Relaxed structures: C2/c Y2SiO5(20-1) on I-42d CuGaS2(110)

2 cells of Y2SiO5(20-1) on 3 of CuGaS2(110), with [010] along [1-11]; the film is strained by +2.4% and −4.0% in the plane and +0.5% along its normal. The learned potential PET-MAD placed the film on the substrate, for up to three pairs of terminations. DFT then relaxed up to 6 Å on each side of the interface, with the rest of the substrate held and the rest of the film rigid, and the same atoms of each slab alone.

The interface (36 Cu, 36 Ga, 120 O, 72 S, 24 Si and 48 Y atoms), relaxed in r2SCAN+rVV10:
336
Lattice="6.4373 0 0 0.2435 18.2918 0 0 0 57.6" pbc="T T F"
S 3.248 2.337 7.104
S 1.183 8.434 7.104
S 5.556 14.531 7.104
S 5.389 5.406 7.428
S 3.324 11.504 7.428
S 1.26 17.601 7.428
Ga 2.929 0.373 7.949
Ga 0.864 6.47 7.949
Ga 5.237 12.568 7.949
Cu 5.068 3.237 7.957
Cu 3.003 9.334 7.957
Cu 0.939 15.431 7.957
Cu 2.353 2.87 9.125
Cu 0.289 8.968 9.125
Cu 4.661 15.065 9.125
S 0.088 2.283 9.336
S 2.195 5.25 9.303
Ga 4.312 6.092 9.301
S 4.461 8.38 9.336
S 6.568 11.347 9.303
Ga 2.247 12.189 9.301
S 2.397 14.477 9.336
S 4.503 17.445 9.303
Ga 6.62 18.287 9.301
S 3.263 2.287 11.17
Ga 5.424 3.061 11.18
S 5.42 5.346 11.187
Cu 1.143 6.093 11.165
S 1.199 8.384 11.17
Ga 3.359 9.158 11.18
S 3.355 11.443 11.187
Cu 5.516 12.19 11.165
S 5.572 14.482 11.17
Ga 1.295 15.255 11.18
S 1.29 17.541 11.187
Cu 3.451 18.287 11.165
Cu 0 0 13.056
S 6.467 2.285 13.058
Ga 2.186 3.049 13.056
S 2.218 5.337 13.054
Cu 4.373 6.097 13.056
S 4.402 8.382 13.058
Ga 0.122 9.146 13.056
S 0.153 11.434 13.054
Cu 2.308 12.194 13.056
S 2.337 14.48 13.058
Ga 4.495 15.243 13.056
S 4.526 17.531 13.054
Ga 3.219 0 14.932
S 3.25 2.288 14.933
Cu 5.405 3.049 14.932
S 5.434 5.334 14.93
Ga 1.154 6.097 14.932
S 1.185 8.385 14.933
Cu 3.34 9.146 14.932
S 3.37 11.431 14.93
Ga 5.527 12.194 14.932
S 5.558 14.482 14.933
Cu 1.276 15.243 14.932
S 1.305 17.528 14.93
Ga 0 0 16.807
S 0.031 2.288 16.806
Cu 2.186 3.049 16.807
S 2.216 5.334 16.809
Ga 4.373 6.097 16.807
S 4.404 8.385 16.806
Cu 0.122 9.146 16.807
S 6.588 11.431 16.809
Ga 2.308 12.194 16.807
S 2.34 14.482 16.806
Cu 4.495 15.243 16.807
S 4.524 17.528 16.809
Cu 3.219 0 18.683
S 3.248 2.285 18.681
Ga 5.405 3.049 18.683
S 5.436 5.337 18.685
Cu 1.154 6.097 18.683
S 1.183 8.382 18.681
Ga 3.34 9.146 18.683
S 3.372 11.434 18.685
Cu 5.527 12.194 18.683
S 5.556 14.48 18.681
Ga 1.276 15.243 18.683
S 1.307 17.531 18.685
Cu 0 0 20.559
S 6.467 2.285 20.561
Ga 2.186 3.049 20.559
S 2.218 5.337 20.557
Cu 4.373 6.097 20.559
S 4.402 8.382 20.561
Ga 0.122 9.146 20.559
S 0.153 11.434 20.557
Cu 2.308 12.194 20.559
S 2.337 14.48 20.561
Ga 4.495 15.243 20.559
S 4.526 17.531 20.557
Ga 3.219 0 22.435
S 3.25 2.288 22.437
Cu 5.405 3.049 22.435
S 5.434 5.334 22.433
Ga 1.154 6.097 22.435
S 1.185 8.385 22.437
Cu 3.34 9.146 22.435
S 3.37 11.431 22.433
Ga 5.527 12.194 22.435
S 5.558 14.482 22.437
Cu 1.276 15.243 22.435
S 1.305 17.528 22.433
S 6.437 2.275 24.32
Cu 2.159 3.013 24.315
S 2.273 5.296 24.274
Ga 4.41 6.115 24.309
S 4.458 8.396 24.265
Cu 0.154 9.194 24.302
S 0.162 11.465 24.33
Ga 2.32 12.219 24.3
Cu 4.465 15.223 24.319
S 4.472 17.526 24.316
Ga 6.634 18.277 24.29
S 2.282 14.514 24.364
S 1.321 8.234 26.001
Cu 3.123 0.123 26.075
S 3.458 11.436 26.134
Ga 5.361 3.063 26.181
S 5.569 5.337 26.156
Ga 3.409 9.138 26.158
Ga 1.141 15.246 26.242
S 1.213 17.558 26.21
S 3.175 2.414 26.283
Cu 1.372 5.964 26.263
S 5.444 14.462 26.259
Cu 5.653 12.127 26.357
Cu 1.927 12.308 27.518
Cu 5.93 0.185 27.611
Cu 4.096 6.163 27.576
Ga 0.237 8.785 27.874
Ga 4.326 15.578 27.928
S 4.423 8.358 28.01
S 6.425 2.37 28.12
S 0.223 11.033 28.073
S 2.211 14.484 28.148
S 4.131 17.819 28.104
Ga 2.14 3.304 28.164
S 2.178 5.493 28.331
O 0.607 7.967 29.528
O 5.142 15.326 29.543
O 2.79 2.9 29.91
Y 4.982 3.498 30.395
O 6.103 12.255 30.552
Y 1.772 12.591 30.571
Y 2.662 0.742 30.657
O 6.236 5.551 30.691
O 4.722 1.27 30.843
Si 0.717 6.948 30.787
Y 5.883 10.111 30.79
O 1.581 10.306 30.827
Si 4.258 15.63 30.858
O 3.213 16.867 30.993
O 0.866 18.2 31.013
O 3.952 8.919 31.095
O 3.342 14.331 31.241
O 0.231 2.566 31.51
O 2.121 6.47 31.488
O 3.596 11.513 31.504
Y 1.203 15.929 31.609
Si 6.078 1.013 31.687
Y 4.375 6.808 31.664
Si 2.922 10.034 31.67
Y 1.854 4.053 31.85
O 6.434 7.805 32.003
O 5.402 15.799 31.993
O 4.018 4.505 32.083
Y 5.1 13.054 32.198
O 0.936 13.787 32.229
O 2.433 1.851 32.744
O 5.794 10.941 32.906
O 5.747 0.528 33.184
O 2.567 9.602 33.184
O 1.07 16.178 33.731
O 4 6.904 33.769
Y 1.77 7.593 33.872
O 1.968 4.819 34.034
Y 5.232 16.694 34.022
Si 2.71 1.456 34.29
O 5.52 14.151 34.262
Y 4.159 4.728 34.413
Si 6.128 10.617 34.428
O 3.256 12.841 34.407
Y 1.268 13.931 34.385
O 3.585 18.239 34.462
O 6.119 3.724 34.563
O 0.343 9.145 34.718
O 3.7 2.559 34.981
O 0.19 6.328 34.988
O 0.672 11.769 35.048
O 3.491 15.436 34.969
Si 0.75 4.801 35.145
Y 5.701 1.546 35.158
Y 2.628 10.648 35.157
Si 4.185 13.963 35.157
O 1.471 1.365 35.372
O 4.811 10.511 35.372
Y 5.036 7.886 35.576
Y 1.939 17.032 35.576
O 2.821 8.458 35.751
O 6.162 17.604 35.751
O 4.37 5.785 36.43
O 1.273 14.931 36.43
O 1.135 4.385 36.665
O 4.476 13.53 36.665
O 5.953 1.727 37.342
O 2.856 10.873 37.342
Y 1.742 2.282 37.513
Y 5.082 11.428 37.513
O 4.786 8.807 37.724
O 1.689 17.953 37.724
Si 4.035 5.368 37.947
Si 0.938 14.514 37.947
O 0.618 7.574 38.022
Y 2.587 8.653 37.953
O 3.958 16.719 38.022
Y 5.928 17.799 37.953
O 3.352 3.89 38.135
O 0.255 13.036 38.135
O 3.421 1.017 38.514
O 0.324 10.163 38.514
O 3.062 6.478 38.639
O 6.403 15.624 38.639
Y 1.09 5.396 38.701
Si 6.08 8.685 38.705
Y 4.43 14.542 38.701
Si 2.983 17.831 38.705
O 5.329 5.242 38.927
O 2.232 14.388 38.927
Y 5.031 2.623 39.134
Y 1.934 11.769 39.134
O 0.822 3.175 39.312
O 4.162 12.321 39.312
O 5.636 0.525 39.987
O 2.539 9.671 39.987
O 5.74 8.272 40.222
O 2.643 17.418 40.222
O 0.848 5.593 40.903
O 4.188 14.739 40.903
Y 5.071 6.169 41.071
Y 1.974 15.315 41.071
O 5.292 3.531 41.277
O 2.195 12.677 41.277
Si 5.963 0.099 41.502
Y 1.04 3.382 41.517
Si 2.866 9.245 41.502
Y 4.38 12.527 41.517
O 3.007 2.323 41.589
O 6.347 11.469 41.589
O 3.5 7.75 41.679
O 0.403 16.895 41.679
O 3.373 4.922 42.086
O 0.276 14.068 42.086
O 0.516 1.198 42.191
O 3.856 10.344 42.191
Y 2.486 0.142 42.256
Si 4.002 3.425 42.266
Y 5.826 9.287 42.256
Si 0.905 12.571 42.266
O 1.574 9.13 42.489
O 4.915 18.275 42.489
Y 1.799 6.505 42.693
Y 5.14 15.651 42.693
O 6.021 7.077 42.867
O 2.924 16.223 42.867
O 1.133 4.404 43.546
O 4.473 13.55 43.546
O 4.336 3.003 43.781
O 1.239 12.149 43.781
O 2.716 0.346 44.458
O 6.056 9.492 44.458
Y 4.942 0.9 44.629
Y 1.845 10.046 44.629
O 1.549 7.426 44.84
O 4.89 16.571 44.84
Si 0.798 3.986 45.064
O 3.818 6.192 45.138
Y 5.787 7.272 45.069
Si 4.139 13.132 45.064
O 0.721 15.338 45.138
Y 2.691 16.418 45.069
O 0.115 2.508 45.252
O 3.455 11.654 45.252
O 3.565 8.78 45.5
O 0.468 17.926 45.5
O 6.218 5.106 45.649
O 3.121 14.252 45.649
Y 4.267 4.048 45.751
Si 2.866 7.328 45.809
Y 1.171 13.194 45.751
Si 6.206 16.474 45.809
O 2.053 3.882 46.121
O 5.394 13.027 46.121
Y 1.741 1.231 46.277
Y 5.081 10.377 46.277
O 3.981 1.812 46.438
O 0.884 10.958 46.438
O 5.821 8.342 47.099
O 2.724 17.488 47.099
O 2.708 7.002 47.371
O 6.048 16.148 47.371
O 0.195 1.2 48.027
O 4.205 4.204 47.98
O 3.535 10.346 48.027
O 1.108 13.35 47.98
Y 2.055 4.821 48.346
Y 5.396 13.967 48.346
O 0.388 6.24 48.447
O 3.728 15.386 48.447
Y 4.472 1.961 48.492
Si 6.395 7.83 48.521
Y 1.375 11.107 48.492
Si 3.298 16.976 48.521
O 2.315 2.422 49.019
O 1.061 8.9 49.046
O 5.655 11.568 49.019
O 4.402 18.046 49.046
Si 0.795 1.956 49.405
Y 3.145 8.135 49.355
Si 4.135 11.102 49.405
Y 6.485 17.281 49.355
O 6.379 3.385 49.503
O 3.282 12.53 49.503
Y 5.138 5.316 49.566
O 5.221 7.618 49.624
Y 2.041 14.462 49.566
O 2.124 16.764 49.624
O 3.083 5.92 49.913
O 6.423 15.066 49.913
O 0.348 0.895 50.505
O 3.688 10.041 50.505

The strained slab of C2/c Y2SiO5(20-1) alone (120 O, 24 Si and 48 Y atoms), relaxed in r2SCAN+rVV10:
192
Lattice="6.4373 0 0 0.2435 18.2918 0 0 0 34.56" pbc="T T F"
O 0.435 7.896 6.9
O 3.775 17.043 6.9
O 3.046 2.874 7.466
O 6.386 12.02 7.466
O 5.141 1.162 7.764
Y 5.105 3.456 7.806
O 2.044 10.308 7.764
Y 2.008 12.602 7.806
O 6.424 5.394 7.912
O 3.326 14.54 7.911
Si 0.859 6.821 7.996
Si 4.2 15.967 7.995
Y 3.055 0.661 8.051
Y 6.395 9.806 8.051
O 2.382 6.349 8.354
O 4.317 9.016 8.358
O 5.723 15.494 8.35
O 1.22 18.162 8.358
Si 6.31 0.946 8.869
O 0.355 2.524 8.918
Y 4.54 6.797 8.907
Si 3.213 10.092 8.869
O 3.695 11.671 8.918
Y 1.444 15.942 8.906
Y 2.027 3.971 9.027
Y 5.367 13.117 9.026
O 4.205 4.554 9.409
O 0.278 7.572 9.379
O 1.108 13.7 9.409
O 3.62 16.718 9.379
O 2.689 1.835 10.034
O 6.028 10.981 10.034
O 5.712 0.446 10.284
O 2.615 9.591 10.284
O 4.037 6.944 10.952
O 0.94 16.09 10.952
Y 1.819 7.555 11.128
Y 5.159 16.7 11.129
O 2.013 4.891 11.228
O 5.354 14.038 11.228
Si 2.8 1.486 11.599
Si 6.141 10.632 11.598
O 6.16 3.702 11.741
Y 4.205 4.72 11.653
O 3.063 12.848 11.741
Y 1.108 13.866 11.652
O 3.462 0.014 11.877
O 0.365 9.16 11.877
O 0.182 6.321 12.191
O 3.522 15.467 12.191
Y 5.708 1.51 12.323
O 3.717 2.61 12.349
Si 0.772 4.8 12.31
Y 2.611 10.655 12.323
O 0.621 11.756 12.348
Si 4.112 13.946 12.31
O 1.477 1.373 12.537
O 4.817 10.519 12.537
Y 5.042 7.894 12.741
Y 1.945 17.04 12.741
O 2.827 8.466 12.915
O 6.168 17.612 12.915
O 4.376 5.793 13.594
O 1.279 14.939 13.594
O 1.141 4.392 13.829
O 4.482 13.538 13.829
O 5.959 1.735 14.506
O 2.862 10.881 14.506
Y 1.748 2.29 14.677
Y 5.088 11.435 14.677
O 4.792 8.815 14.888
O 1.695 17.961 14.888
Si 4.041 5.376 15.111
Y 2.593 8.661 15.117
Si 0.944 14.521 15.111
Y 5.934 17.807 15.117
O 0.624 7.581 15.186
O 3.964 16.727 15.186
O 3.358 3.898 15.299
O 0.261 13.044 15.299
O 3.427 1.025 15.678
O 0.33 10.171 15.678
O 3.068 6.486 15.804
O 6.409 15.632 15.804
Y 1.096 5.404 15.865
Si 6.086 8.693 15.869
Y 4.436 14.55 15.865
Si 2.989 17.839 15.869
O 5.335 5.25 16.091
O 2.239 14.396 16.091
Y 5.037 2.631 16.299
Y 1.94 11.777 16.299
O 0.828 3.183 16.476
O 4.168 12.329 16.476
O 5.642 0.532 17.151
O 2.546 9.678 17.151
O 5.746 8.28 17.386
O 2.649 17.425 17.386
O 0.854 5.601 18.067
O 4.194 14.747 18.067
Y 5.077 6.177 18.236
Y 1.98 15.323 18.236
O 5.298 3.539 18.441
O 2.201 12.685 18.441
Si 5.969 0.106 18.667
Y 1.046 3.389 18.681
Si 2.872 9.252 18.667
Y 4.386 12.535 18.681
O 3.013 2.331 18.753
O 3.506 7.757 18.843
O 6.353 11.477 18.753
O 0.409 16.903 18.843
O 3.379 4.93 19.25
O 0.282 14.076 19.25
Y 2.492 0.149 19.42
O 0.522 1.206 19.355
Si 4.008 3.433 19.43
Y 5.832 9.295 19.42
O 3.862 10.352 19.355
Si 0.911 12.578 19.43
O 1.581 9.137 19.653
O 4.921 18.283 19.653
Y 1.805 6.513 19.857
Y 5.146 15.659 19.857
O 6.027 7.084 20.032
O 2.93 16.23 20.032
O 1.139 4.412 20.711
O 4.479 13.557 20.711
O 4.342 3.011 20.945
O 1.245 12.157 20.945
O 2.722 0.354 21.622
O 6.062 9.499 21.622
Y 4.948 0.908 21.793
Y 1.851 10.054 21.793
O 1.555 7.433 22.004
O 4.896 16.579 22.004
Si 0.804 3.994 22.228
Y 5.794 7.279 22.233
Si 4.145 13.14 22.228
Y 2.697 16.425 22.233
O 3.824 6.2 22.302
O 0.727 15.346 22.302
O 0.121 2.516 22.416
O 3.461 11.662 22.416
O 3.571 8.788 22.664
O 0.474 17.934 22.664
O 6.224 5.113 22.814
O 3.127 14.259 22.814
Y 4.274 4.056 22.915
Y 1.177 13.201 22.915
Si 2.872 7.336 22.973
Si 6.212 16.482 22.973
O 2.059 3.889 23.285
O 5.4 13.035 23.285
Y 1.747 1.239 23.441
Y 5.087 10.385 23.441
O 3.987 1.82 23.602
O 0.89 10.966 23.602
O 5.827 8.35 24.263
O 2.73 17.496 24.263
O 2.714 7.01 24.535
O 6.054 16.156 24.535
O 4.211 4.212 25.144
O 1.114 13.358 25.144
O 0.201 1.208 25.191
O 3.541 10.354 25.191
Y 2.062 4.829 25.511
Y 5.402 13.975 25.511
O 0.394 6.248 25.611
O 3.735 15.394 25.611
Y 4.478 1.969 25.656
Si 6.401 7.838 25.685
Y 1.381 11.115 25.656
Si 3.304 16.984 25.685
O 2.321 2.43 26.183
O 1.067 8.908 26.21
O 5.662 11.576 26.183
O 4.408 18.054 26.21
Y 3.151 8.143 26.519
Y 6.491 17.289 26.519
Si 0.801 1.964 26.569
Si 4.141 11.109 26.569
O 6.385 3.392 26.667
Y 5.144 5.324 26.73
O 3.288 12.538 26.667
Y 2.047 14.47 26.73
O 5.227 7.626 26.788
O 2.13 16.772 26.788
O 3.089 5.928 27.078
O 6.429 15.074 27.078
O 0.354 0.903 27.669
O 3.695 10.049 27.669
